Relaxed structures: Si/Si0.96875Sn0.03125 on Si(001)

Each layer is strained to the substrate's lattice, and an alloy is one quasirandom cell.

A superlattice of the two layers (Si95Sn), relaxed in r2SCAN:
96
Lattice="7.682 0 0 0 7.682 0 0 0 32.7647" pbc="T T T"
Si 3.843 0 0.657
Si 7.68 0 0.657
Si 3.846 3.841 0.668
Si 7.677 3.841 0.668
Si 1.921 0 2.018
Si 5.761 0 2.022
Si 1.921 3.841 2.022
Si 5.761 3.841 2.031
Si 1.921 1.919 3.382
Si 5.761 1.918 3.385
Si 1.921 5.763 3.382
Si 5.761 5.764 3.385
Si 0.001 1.92 4.744
Si 3.84 1.92 4.744
Si 0.001 5.762 4.744
Si 3.84 5.762 4.744
Si 0 0 6.104
Si 3.841 0 6.104
Si 0 3.841 6.103
Si 3.841 3.841 6.103
Si 1.921 0 7.464
Si 5.761 0 7.464
Si 1.921 3.841 7.464
Si 5.761 3.841 7.464
Si 1.921 1.92 8.824
Si 5.761 1.92 8.825
Si 1.921 5.762 8.824
Si 5.761 5.762 8.825
Si 0.001 1.92 10.185
Si 3.84 1.92 10.185
Si 0.001 5.762 10.185
Si 3.84 5.762 10.185
Si 0.001 0 11.547
Si 3.84 0 11.547
Si 0.002 3.841 11.543
Si 3.839 3.841 11.543
Si 1.921 0 12.911
Si 5.761 0 12.907
Si 1.921 3.841 12.907
Si 5.761 3.841 12.897
Si 1.921 1.922 14.271
Si 5.761 1.926 14.261
Si 1.921 5.76 14.271
Si 5.761 5.756 14.261
Si 3.847 1.926 15.626
Si 7.676 1.926 15.626
Si 3.847 5.756 15.626
Si 7.676 5.756 15.626
Si 3.855 0 16.975
Si 7.668 0 16.975
Si 3.843 3.841 16.998
Si 7.68 3.841 16.998
Si 1.921 0 18.3
Si 5.761 0 18.361
Si 1.921 3.841 18.36
Si 5.761 3.841 18.367
Si 1.921 1.887 19.683
Si 5.761 1.918 19.731
Si 1.921 5.795 19.683
Si 5.761 5.764 19.731
Si 0.023 1.895 21.068
Si 3.818 1.895 21.068
Si 0.023 5.787 21.068
Si 3.818 5.787 21.068
Si 0.117 3.841 22.366
Si 3.724 3.841 22.366
Si 0.003 0 22.479
Si 3.838 0 22.479
Si 1.921 0 23.847
Si 1.921 3.841 23.838
Sn 5.762 3.841 23.846
Si 5.761 0 23.855
Si 1.921 1.918 25.215
Si 1.921 5.764 25.215
Si 5.761 1.803 25.326
Si 5.761 5.879 25.326
Si 0.025 1.898 26.625
Si 3.816 1.898 26.625
Si 0.025 5.784 26.625
Si 3.816 5.784 26.625
Si 0.033 0 28.01
Si 3.808 0 28.01
Si 0.002 3.841 27.962
Si 3.839 3.841 27.962
Si 5.761 0 29.333
Si 1.921 3.841 29.333
Si 5.762 3.841 29.326
Si 1.921 0 29.393
Si 1.921 1.934 30.718
Si 5.761 1.923 30.695
Si 1.921 5.748 30.718
Si 5.761 5.759 30.695
Si 3.847 1.926 32.067
Si 7.676 1.926 32.067
Si 3.847 5.756 32.067
Si 7.676 5.756 32.067
